Relaxed structures from a DFT study of interstitial H near the interface of SiO2 on Si(001) (model 2)

They can include metastable forms and reference structures, such as a clean host or a free molecule. Learned potentials proposed many of the starting structures, and made any amorphous part.

A periodic cell (H7O84Si167, charge -1), relaxed in r2SCAN:
258
Lattice="12.1738 0 0 0 12.1738 0 0.0833 -0.0539 29.9199" pbc="T T T"
H 12.142 8.18 0.069
Si 9.073 6.966 0.219
Si 7.034 10.745 0.555
Si 4.117 5.256 0.665
O 7.854 7.948 0.672
Si 0.928 0.41 0.816
H 3.61 1.261 1.027
O 8.611 5.605 0.963
Si 9.989 3.034 1.076
O 3.884 6.807 1.072
Si 11.171 7.767 1.097
Si 5.003 1.775 1.166
Si 12.16 4.096 1.214
O 2.045 11.432 1.157
Si 10.896 11.657 1.247
Si 7.312 8.85 1.95
O 2.991 9.106 1.901
Si 6.155 0.056 2.219
Si 1.125 2.345 2.285
Si 8.73 4.617 2.267
Si 4.756 3.749 2.353
Si 3.547 7.654 2.424
Si 9.909 1.167 2.466
Si 12.056 6.069 2.462
Si 10.995 9.673 2.463
Si 2.518 10.574 2.463
Si 6.731 4.289 3.548
Si 5.592 8.002 3.521
Si 7.935 0.662 3.638
Si 9.037 9.193 3.625
Si 4.361 11.506 3.617
Si 2.965 3.006 3.656
Si 1.795 6.679 3.704
Si 10.281 5.477 3.836
Si 0.635 10.229 3.832
Si 11.638 1.816 3.861
Si 6.122 6.13 4.913
Si 3.676 1.172 4.971
Si 7.31 2.482 4.989
Si 2.398 4.835 5.041
Si 4.938 9.721 5.021
Si 8.495 10.998 5.022
Si 9.646 7.364 5.056
Si 0.046 12.117 5.126
Si 10.975 3.659 5.156
Si 1.224 8.434 5.169
Si 5.488 1.834 6.348
Si 4.285 5.481 6.316
Si 1.894 0.569 6.415
Si 9.114 3.038 6.425
Si 7.859 6.709 6.41
Si 11.506 7.895 6.442
Si 3.104 9.097 6.407
Si 6.707 10.363 6.408
Si 10.338 11.543 6.407
Si 0.622 4.272 6.481
Si 6.096 0.016 7.74
Si 4.882 3.66 7.72
Si 9.739 1.197 7.763
Si 1.252 2.402 7.772
Si 8.503 4.876 7.767
Si 12.147 6.089 7.818
Si 3.677 7.274 7.752
Si 7.28 8.534 7.773
Si 10.942 9.735 7.788
Si 2.483 10.925 7.775
Si 7.922 0.587 9.113
Si 11.585 1.781 9.12
Si 3.069 3.038 9.12
Si 6.69 4.25 9.128
Si 1.833 6.715 9.127
Si 5.465 7.918 9.136
Si 9.11 9.122 9.13
Si 0.624 10.337 9.12
Si 4.293 11.574 9.123
Si 10.322 5.462 9.156
Si 3.669 1.205 10.497
Si 7.291 2.391 10.47
Si 10.945 3.6 10.467
Si 2.443 4.874 10.462
Si 6.101 6.099 10.48
Si 9.727 7.317 10.494
Si 1.225 8.536 10.511
Si 4.871 9.758 10.494
Si 8.527 10.948 10.494
Si 12.196 12.137 10.514
Si 9.119 2.961 11.819
Si 0.601 4.249 11.792
Si 4.276 5.481 11.821
Si 6.698 10.367 11.847
Si 1.859 0.567 11.879
Si 5.487 1.791 11.872
Si 7.912 6.728 11.858
Si 11.545 7.938 11.859
Si 3.045 9.186 11.869
Si 10.364 11.505 11.874
Si 1.248 2.442 13.145
Si 8.501 4.822 13.101
Si 12.121 6.067 13.134
Si 3.688 7.334 13.144
Si 9.714 1.136 13.216
Si 4.906 3.656 13.181
Si 7.351 8.599 13.225
Si 10.979 9.721 13.326
Si 6.037 12.126 13.268
Si 2.432 10.944 13.351
Si 1.8 6.734 14.379
Si 11.6 1.794 14.459
Si 3.083 3.037 14.502
Si 6.743 4.261 14.539
Si 10.272 5.421 14.475
Si 5.516 7.957 14.516
Si 7.874 0.516 14.603
Si 9.136 9.162 14.709
Si 0.6 10.345 14.767
Si 4.268 11.499 14.753
Si 2.542 4.979 15.693
Si 10.967 3.594 15.793
Si 6.351 6.2 15.822
Si 7.401 2.436 15.866
Si 9.402 7.109 15.878
Si 12.156 0.141 16.021
Si 3.667 1.281 15.962
Si 1.155 8.345 15.969
Si 4.855 9.567 16.12
Si 8.492 10.982 16.16
O 7.866 6.652 16.442
Si 0.613 4.478 16.954
Si 4.217 6.031 17.034
Si 11.488 7.284 17.134
Si 5.559 1.985 17.205
Si 9.352 2.585 17.205
Si 10.112 0.262 17.257
Si 1.801 0.907 17.349
Si 3.199 8.218 17.291
Si 6.746 9.964 17.538
O 12.128 5.85 17.603
O 5.305 3.336 18.077
H 2.171 11.953 18.242
O 5.998 0.853 18.276
Si 1.46 2.994 18.516
O 11.34 8.079 18.536
O 9.124 3.333 18.671
Si 4.263 4.404 18.707
O 2.958 8.515 18.893
Si 6.018 11.601 19.025
O 2.885 3.608 19.052
O 9.903 10.154 19.187
Si 7.279 8.396 19.334
O 8.829 7.835 19.404
Si 10.504 11.641 19.414
O 6.228 7.144 19.455
Si 10.238 8.63 19.559
O 4.534 11.344 19.637
O 0.458 2.899 19.785
O 12.074 11.652 19.871
O 4.889 4.945 20.096
O 7.085 11.686 20.244
Si 8.897 3.196 20.277
Si 2.905 8.312 20.503
O 7.897 1.965 20.57
Si 5.38 6.387 20.636
H 7.069 9.197 20.561
O 9.665 0.073 20.66
O 2.332 0.02 20.826
O 10.315 2.901 20.989
O 8.227 4.501 20.967
O 4.056 7.265 20.98
O 1.416 7.874 20.956
O 10.954 8.634 20.995
Si 3.651 11.249 20.988
Si 8.131 0.438 21.05
Si 11.901 2.739 21.212
O 3.2 9.722 21.212
Si 0.754 12.081 21.199
O 0.16 1.291 21.777
O 11.681 6.346 21.836
Si 12.174 7.879 21.751
O 6.346 6.074 21.902
O 4.566 11.661 22.242
O 0.176 3.838 22.285
Si 7.294 4.797 22.28
O 0.645 10.957 22.324
H 7.945 0.255 22.486
O 6.387 3.491 22.609
Si 11.992 5.248 22.973
O 0.1 8.611 23.2
O 8.195 5.111 23.593
Si 12.208 10.187 23.596
O 4.861 1.583 23.687
O 1.114 5.788 23.748
Si 4.582 0 23.774
O 10.701 10.73 23.82
Si 6.036 2.65 23.957
O 10.767 5.184 23.997
O 3.133 11.868 24.426
O 7.328 1.826 24.459
O 5.722 11.44 24.641
Si 9.377 4.737 24.656
O 8.188 10.555 24.765
O 9.482 3.152 24.921
O 0.963 10.459 24.9
O 5.509 3.716 25.042
O 3.272 5.242 24.961
O 5.655 6.324 24.994
O 6.23 8.885 24.956
Si 9.688 11.077 25.046
O 9.566 0.513 25.198
Si 1.69 5.404 25.195
Si 8.648 1.849 25.417
Si 6.702 10.38 25.356
Si 4.765 5.063 25.494
Si 2.394 10.934 25.513
O 1.039 3.972 25.619
Si 6.034 7.603 25.907
O 3.317 9.659 25.89
O 9.191 5.543 26.051
O 1.336 6.622 26.206
O 10.283 10.17 26.247
O 3.018 2.537 26.534
O 7.389 7.322 26.743
O 0.579 1.527 26.77
Si 1.461 2.901 26.769
O 8.113 1.986 26.921
O 2.188 11.701 26.916
O 4.838 7.863 26.964
O 6.66 10.514 26.983
O 4.723 5.092 27.108
H 3.695 2.549 27.22
Si 8.279 6.08 27.276
Si 3.733 8.978 27.313
H 10.34 1.87 27.487
O 12.024 8.489 27.479
Si 1.099 7.424 27.597
Si 11.127 9.863 27.581
Si 0.927 0.209 27.667
O 7.308 4.87 27.745
O 12.023 11.193 27.834
O 2.422 8.296 27.971
O 5.526 2.899 28.113
O 1.191 3.656 28.159
Si 5.795 4.492 28.151
O 5.529 0.291 28.291
Si 9.078 1.71 28.29
O 4.426 10.046 28.326
O 9.252 0.04 28.439
Si 5.842 10.87 28.367
O 9.16 6.617 28.532
O 0.905 6.256 28.723
O 10.045 9.737 28.804
Si 6.074 1.654 29.024
O 1.275 0.73 29.165
O 7.639 1.708 29.299
Si 1.305 4.77 29.303
O 9.768 2.783 29.425
O 5.486 5.144 29.593
Si 9.386 11.076 29.562
O 2.869 4.739 29.786

A periodic cell (H7O84Si167, charge +1), relaxed in r2SCAN:
258
Lattice="12.1738 0 0 0 12.1738 0 0.0833 -0.0539 29.9199" pbc="T T T"
H 12.114 8.163 0.06
Si 9.073 6.947 0.23
Si 7.009 10.743 0.558
Si 4.07 5.222 0.654
O 7.852 7.935 0.658
Si 0.908 0.404 0.824
O 8.593 5.568 0.928
O 3.771 6.765 1.036
H 3.499 1.224 1.115
Si 10.053 3.008 1.121
Si 11.165 7.747 1.11
O 2.02 11.414 1.121
Si 4.881 1.756 1.236
Si 0.017 4.092 1.24
Si 10.889 11.636 1.273
Si 7.302 8.827 1.947
O 2.962 9.09 1.867
Si 6.127 0.053 2.224
Si 8.717 4.591 2.243
Si 1.12 2.324 2.309
Si 4.712 3.758 2.374
Si 3.506 7.635 2.399
Si 2.493 10.555 2.439
Si 9.902 1.143 2.497
Si 12.047 6.061 2.482
Si 10.979 9.646 2.477
Si 6.719 4.267 3.537
Si 5.56 7.981 3.489
Si 7.91 0.655 3.648
Si 9.014 9.18 3.627
Si 4.329 11.485 3.613
Si 2.941 2.996 3.692
Si 1.784 6.672 3.72
Si 10.257 5.453 3.831
Si 0.626 10.219 3.83
Si 11.633 1.802 3.887
Si 6.111 6.12 4.897
Si 3.663 1.152 4.982
Si 7.29 2.474 4.997
Si 4.92 9.698 5.007
Si 8.475 10.985 5.025
Si 2.376 4.831 5.062
Si 9.623 7.344 5.053
Si 0.037 12.097 5.138
Si 10.956 3.649 5.166
Si 1.206 8.428 5.176
Si 4.278 5.47 6.315
Si 1.882 0.555 6.427
Si 5.472 1.819 6.357
Si 9.096 3.026 6.432
Si 7.838 6.695 6.408
Si 11.486 7.882 6.44
Si 3.091 9.086 6.407
Si 6.684 10.346 6.403
Si 10.321 11.531 6.41
Si 0.602 4.262 6.494
Si 6.082 -0.001 7.742
Si 4.869 3.65 7.723
Si 9.725 1.185 7.768
Si 1.237 2.391 7.779
Si 8.485 4.866 7.77
Si 12.128 6.083 7.824
Si 3.667 7.263 7.751
Si 7.264 8.522 7.773
Si 10.924 9.721 7.789
Si 2.473 10.911 7.781
Si 7.908 0.573 9.116
Si 11.572 1.769 9.125
Si 3.055 3.03 9.123
Si 6.675 4.24 9.132
Si 1.821 6.706 9.127
Si 5.452 7.908 9.138
Si 9.094 9.111 9.13
Si 0.61 10.324 9.12
Si 4.282 11.563 9.128
Si 10.305 5.453 9.16
Si 3.658 1.195 10.498
Si 7.278 2.38 10.471
Si 10.933 3.591 10.47
Si 2.431 4.867 10.463
Si 6.088 6.09 10.482
Si 9.715 7.309 10.496
Si 1.215 8.527 10.512
Si 4.86 9.748 10.498
Si 8.516 10.936 10.497
Si 12.185 12.125 10.517
Si 9.107 2.951 11.819
Si 0.591 4.242 11.794
Si 4.263 5.475 11.823
Si 6.687 10.358 11.85
Si 1.851 0.556 11.88
Si 5.475 1.784 11.873
Si 7.9 6.721 11.857
Si 11.535 7.93 11.859
Si 3.034 9.177 11.873
Si 10.354 11.493 11.876
Si 1.243 2.433 13.143
Si 8.493 4.817 13.098
Si 12.115 6.063 13.137
Si 3.678 7.327 13.149
Si 9.704 1.126 13.215
Si 4.895 3.65 13.181
Si 7.343 8.59 13.226
Si 10.972 9.712 13.329
Si 6.025 12.118 13.269
Si 2.423 10.935 13.356
Si 1.793 6.729 14.389
Si 11.594 1.784 14.451
Si 3.074 3.03 14.506
Si 6.733 4.261 14.533
Si 10.263 5.42 14.471
Si 5.51 7.948 14.518
Si 7.861 0.51 14.603
Si 9.129 9.152 14.71
Si 0.592 10.334 14.772
Si 4.26 11.493 14.756
Si 2.535 4.971 15.7
Si 10.969 3.591 15.776
Si 6.346 6.193 15.825
Si 7.391 2.438 15.857
Si 9.395 7.102 15.882
Si 12.146 0.134 16.018
Si 3.663 1.276 15.967
Si 1.151 8.339 15.985
Si 4.851 9.559 16.12
Si 8.481 10.973 16.158
O 7.86 6.645 16.45
Si 0.602 4.472 16.957
Si 4.216 6.022 17.04
Si 11.481 7.275 17.142
Si 10.094 0.266 17.243
Si 5.56 1.982 17.205
Si 9.35 2.595 17.178
Si 1.79 0.897 17.346
Si 3.206 8.214 17.299
Si 6.742 9.943 17.545
O 12.116 5.839 17.616
O 5.308 3.317 18.104
H 2.156 11.941 18.239
O 6.029 0.839 18.257
Si 1.454 2.983 18.511
O 9.152 3.368 18.645
O 11.335 8.067 18.551
Si 4.256 4.39 18.709
O 3.01 8.53 18.91
Si 6.021 11.597 19.017
O 2.877 3.594 19.05
O 9.896 10.154 19.197
O 8.827 7.835 19.444
Si 7.272 8.38 19.353
Si 10.478 11.651 19.397
O 6.255 7.102 19.506
Si 10.235 8.632 19.563
O 4.528 11.372 19.625
O 0.473 2.892 19.808
O 12.051 11.675 19.858
O 4.858 4.924 20.117
Si 8.909 3.207 20.235
O 7.054 11.693 20.274
O 7.886 1.986 20.5
Si 2.951 8.333 20.514
H 7.044 9.191 20.574
O 9.644 0.071 20.665
Si 5.374 6.353 20.659
O 2.32 0.031 20.811
Si 8.113 0.473 21.017
O 10.305 2.88 20.983
O 8.257 4.506 20.967
O 4.079 7.27 21.019
O 1.45 7.918 20.963
O 10.962 8.644 21.003
Si 3.651 11.277 20.97
Si 11.89 2.728 21.209
O 3.248 9.743 21.238
Si 0.744 12.095 21.166
Si 12.199 7.891 21.721
O 0.144 1.282 21.801
O 11.738 6.347 21.806
O 6.311 5.983 21.948
O 4.542 11.755 22.23
O 0.128 3.816 22.32
Si 7.359 4.79 22.291
O 0.646 10.95 22.287
H 7.933 0.365 22.471
O 6.631 3.399 22.752
Si 12.046 5.266 22.949
O 0.106 8.6 23.199
O 8.275 5.219 23.575
Si 0.072 10.176 23.55
O 1.198 5.758 23.711
Si 4.572 0.026 23.77
O 4.967 1.589 23.791
O 10.72 10.749 23.8
O 10.857 5.304 24.037
Si 6.127 2.648 24.086
O 3.115 11.941 24.426
Si 9.452 4.834 24.614
O 5.668 11.394 24.635
O 7.36 1.807 24.816
O 9.579 3.197 24.766
O 8.19 10.898 24.838
O 5.644 6.39 24.942
O 0.948 10.501 24.878
O 3.285 5.176 25.017
O 6.468 8.913 24.962
Si 9.755 10.996 25.043
O 5.576 3.766 25.099
Si 1.698 5.372 25.182
O 9.871 0.598 25.315
Si 6.714 10.45 25.384
Si 8.788 2.021 25.491
Si 4.801 5.122 25.497
Si 2.38 10.982 25.492
H 10.776 0.894 25.563
O 1.013 3.94 25.588
Si 6.103 7.631 25.874
O 3.311 9.716 25.866
O 9.213 5.466 26.082
O 1.312 6.58 26.195
O 10.278 10.084 26.231
O 2.862 2.364 26.678
O 7.406 7.247 26.744
O 0.388 1.517 26.762
Si 1.339 2.888 26.781
O 4.895 7.958 26.89
O 2.133 11.742 26.893
O 6.663 10.57 27.004
O 8.763 2.211 27.061
O 4.781 5.191 27.11
H 3.582 2.681 27.235
Si 8.3 6.027 27.304
Si 3.74 9.007 27.271
O 12.039 8.473 27.492
Si 1.119 7.396 27.587
Si 11.129 9.82 27.598
Si 0.88 0.211 27.67
O 7.333 4.809 27.785
O 11.96 11.201 27.78
O 2.449 8.274 27.905
O 5.442 2.931 28.082
O 1.025 3.673 28.139
Si 5.788 4.522 28.171
O 5.477 0.308 28.27
O 4.399 10.067 28.312
Si 5.812 10.884 28.39
O 9.269 0.132 28.491
O 9.184 6.592 28.535
Si 8.858 1.696 28.596
O 0.936 6.257 28.733
O 9.999 9.767 28.768
Si 5.831 1.683 29.062
O 1.212 0.739 29.155
O 7.432 1.804 29.319
Si 1.291 4.754 29.303
O 9.869 2.632 29.421
O 5.48 5.137 29.62
Si 9.376 11.074 29.603
O 2.883 4.653 29.686

A periodic cell (H7O84Si167, charge +1), relaxed in r2SCAN:
258
Lattice="12.1738 0 0 0 12.1738 0 0.0833 -0.0539 29.9199" pbc="T T T"
H 12.139 8.206 0.07
Si 9.095 6.958 0.21
Si 6.988 10.755 0.539
O 7.888 7.967 0.641
Si 4.094 5.251 0.656
Si 0.938 0.412 0.826
O 8.602 5.594 0.931
O 3.85 6.802 1.043
H 3.533 1.243 1.077
Si 10.055 3.053 1.125
Si 11.185 7.758 1.102
O 2.044 11.424 1.133
Si 4.916 1.772 1.216
Si 0.03 4.111 1.229
Si 10.922 11.64 1.317
Si 7.327 8.839 1.938
O 2.983 9.103 1.873
Si 6.135 0.065 2.226
Si 1.132 2.34 2.299
Si 8.725 4.627 2.255
Si 4.726 3.769 2.365
Si 3.538 7.653 2.405
Si 9.901 1.169 2.482
Si 12.065 6.075 2.481
Si 10.996 9.637 2.499
Si 2.512 10.564 2.451
Si 6.727 4.282 3.539
Si 5.585 8.002 3.498
Si 7.921 0.667 3.646
Si 9.024 9.19 3.635
Si 4.343 11.495 3.621
Si 2.958 3.004 3.684
Si 1.806 6.682 3.713
Si 10.275 5.476 3.834
Si 0.646 10.227 3.84
Si 11.64 1.819 3.875
Si 6.125 6.133 4.901
Si 3.675 1.165 4.982
Si 7.3 2.487 4.995
Si 4.939 9.713 5.016
Si 8.487 10.998 5.027
Si 2.391 4.839 5.056
Si 9.634 7.357 5.063
Si 0.043 12.112 5.133
Si 10.966 3.662 5.162
Si 1.225 8.431 5.178
Si 4.289 5.481 6.314
Si 1.89 0.566 6.423
Si 5.483 1.832 6.357
Si 9.107 3.036 6.43
Si 7.85 6.704 6.414
Si 11.501 7.893 6.443
Si 3.105 9.095 6.41
Si 6.699 10.361 6.411
Si 10.333 11.542 6.41
Si 0.615 4.272 6.489
Si 6.092 0.013 7.745
Si 4.88 3.661 7.723
Si 9.734 1.195 7.767
Si 1.247 2.401 7.777
Si 8.496 4.873 7.772
Si 12.139 6.089 7.823
Si 3.677 7.271 7.753
Si 7.275 8.532 7.776
Si 10.935 9.731 7.79
Si 2.481 10.922 7.779
Si 7.917 0.583 9.117
Si 11.581 1.778 9.123
Si 3.065 3.039 9.121
Si 6.685 4.248 9.133
Si 1.83 6.714 9.127
Si 5.462 7.916 9.14
Si 9.105 9.119 9.132
Si 0.62 10.333 9.121
Si 4.289 11.573 9.127
Si 10.316 5.46 9.16
Si 3.665 1.204 10.499
Si 7.285 2.388 10.473
Si 10.94 3.598 10.47
Si 2.439 4.873 10.463
Si 6.097 6.098 10.483
Si 9.723 7.315 10.497
Si 1.222 8.534 10.512
Si 4.866 9.757 10.497
Si 8.523 10.945 10.497
Si 12.192 12.134 10.516
Si 9.114 2.957 11.82
Si 0.598 4.247 11.794
Si 4.271 5.48 11.822
Si 6.693 10.366 11.849
Si 1.857 0.565 11.88
Si 5.481 1.79 11.874
Si 7.908 6.726 11.859
Si 11.542 7.936 11.859
Si 3.041 9.184 11.872
Si 10.361 11.501 11.876
Si 1.246 2.438 13.145
Si 8.496 4.82 13.099
Si 12.119 6.066 13.135
Si 3.685 7.332 13.146
Si 9.709 1.132 13.217
Si 4.9 3.655 13.182
Si 7.347 8.597 13.225
Si 10.976 9.718 13.328
Si 6.03 12.124 13.27
Si 2.427 10.942 13.353
Si 1.799 6.732 14.382
Si 11.596 1.79 14.456
Si 3.078 3.034 14.505
Si 6.738 4.261 14.536
Si 10.268 5.422 14.47
Si 5.514 7.954 14.517
Si 7.867 0.513 14.604
Si 9.132 9.159 14.709
Si 0.596 10.342 14.769
Si 4.263 11.496 14.755
Si 2.538 4.976 15.698
Si 10.969 3.596 15.782
Si 6.349 6.196 15.822
Si 7.395 2.437 15.862
Si 9.398 7.106 15.876
Si 12.146 0.137 16.021
Si 3.662 1.278 15.964
Si 1.156 8.343 15.973
Si 4.854 9.564 16.12
Si 8.482 10.977 16.162
O 7.864 6.648 16.441
Si 0.604 4.481 16.959
Si 4.219 6.023 17.037
Si 11.484 7.285 17.129
Si 5.558 1.978 17.206
Si 9.351 2.596 17.189
Si 10.097 0.266 17.252
Si 1.791 0.903 17.346
Si 3.206 8.214 17.29
Si 6.742 9.948 17.549
O 12.119 5.853 17.611
O 5.305 3.321 18.09
H 2.158 11.946 18.236
O 6.011 0.837 18.263
Si 1.45 2.989 18.513
O 11.332 8.101 18.521
O 9.144 3.368 18.65
Si 4.257 4.39 18.707
O 2.995 8.518 18.898
O 2.877 3.597 19.047
Si 6.015 11.595 19.028
O 9.866 10.155 19.202
Si 7.276 8.375 19.347
O 8.828 7.819 19.408
Si 10.469 11.643 19.409
O 6.246 7.108 19.501
Si 10.226 8.631 19.547
O 4.524 11.353 19.633
O 0.461 2.896 19.798
O 12.041 11.648 19.864
O 4.867 4.921 20.111
Si 8.9 3.21 20.246
O 7.049 11.695 20.28
O 7.881 1.986 20.505
Si 2.928 8.313 20.503
H 7.07 9.187 20.569
O 9.638 0.076 20.667
Si 5.37 6.353 20.657
O 2.311 0.019 20.796
O 1.43 7.885 20.94
Si 8.107 0.474 21.03
O 10.302 2.892 20.985
O 8.236 4.504 20.97
O 4.063 7.257 21.004
O 10.952 8.629 20.983
Si 3.632 11.256 20.97
Si 11.887 2.727 21.208
O 3.217 9.723 21.223
Si 0.737 12.08 21.171
Si 12.182 7.873 21.711
O 0.14 1.277 21.782
O 11.711 6.332 21.797
O 6.303 5.993 21.947
O 4.512 11.708 22.244
O 0.146 3.813 22.31
Si 7.343 4.791 22.3
O 0.658 10.947 22.3
H 7.926 0.366 22.482
O 6.597 3.414 22.762
Si 12.03 5.256 22.943
O 0.096 8.589 23.178
Si 12.217 10.165 23.547
O 8.267 5.224 23.572
O 1.177 5.776 23.701
Si 4.562 0.005 23.776
O 4.952 1.566 23.754
O 10.71 10.729 23.784
O 10.848 5.274 24.034
Si 6.104 2.63 24.087
O 3.112 11.922 24.461
Si 9.44 4.784 24.6
O 5.669 11.389 24.636
O 9.549 3.161 24.711
O 8.177 10.66 24.714
O 7.32 1.834 24.837
O 0.947 10.438 24.874
O 3.269 5.282 25.041
O 5.686 6.323 24.976
O 6.332 8.875 24.959
Si 9.7 11.073 24.989
O 5.468 3.717 25.09
Si 1.677 5.428 25.178
O 9.661 0.512 25.272
Si 6.713 10.397 25.33
Si 8.83 1.905 25.411
Si 4.776 5.098 25.507
Si 2.366 10.931 25.487
O 1.046 3.985 25.607
Si 6.086 7.593 25.889
O 3.32 9.68 25.867
O 9.215 5.447 26.068
O 1.258 6.641 26.18
O 10.227 10.134 26.208
O 2.911 2.37 26.681
O 7.419 7.268 26.745
O 0.462 1.57 26.792
Si 1.396 2.925 26.781
O 4.871 7.876 26.919
O 2.078 11.648 26.913
O 8.791 2.237 27.006
O 6.699 10.565 26.967
H 3.663 2.773 27.124
O 4.759 5.126 27.127
Si 8.319 6.037 27.279
Si 3.747 8.968 27.267
O 12.055 8.569 27.495
Si 11.092 9.873 27.533
Si 0.885 0.246 27.648
Si 1.099 7.44 27.579
O 7.35 4.833 27.793
O 11.81 11.354 27.766
O 2.443 8.279 27.926
H 10.361 0.073 28.037
O 5.554 2.908 28.083
O 1.092 3.707 28.146
Si 5.815 4.512 28.169
O 5.439 0.279 28.252
O 4.435 10.024 28.297
Si 5.827 10.865 28.331
O 9.483 0.209 28.492
Si 8.877 1.821 28.529
O 9.207 6.599 28.519
O 0.897 6.295 28.721
O 9.994 9.804 28.753
Si 5.863 1.633 29.038
O 1.221 0.715 29.157
O 7.488 1.595 29.268
Si 1.296 4.804 29.296
O 9.824 2.75 29.41
O 5.497 5.12 29.62
O 2.878 4.733 29.713
Si 9.392 11.01 29.71
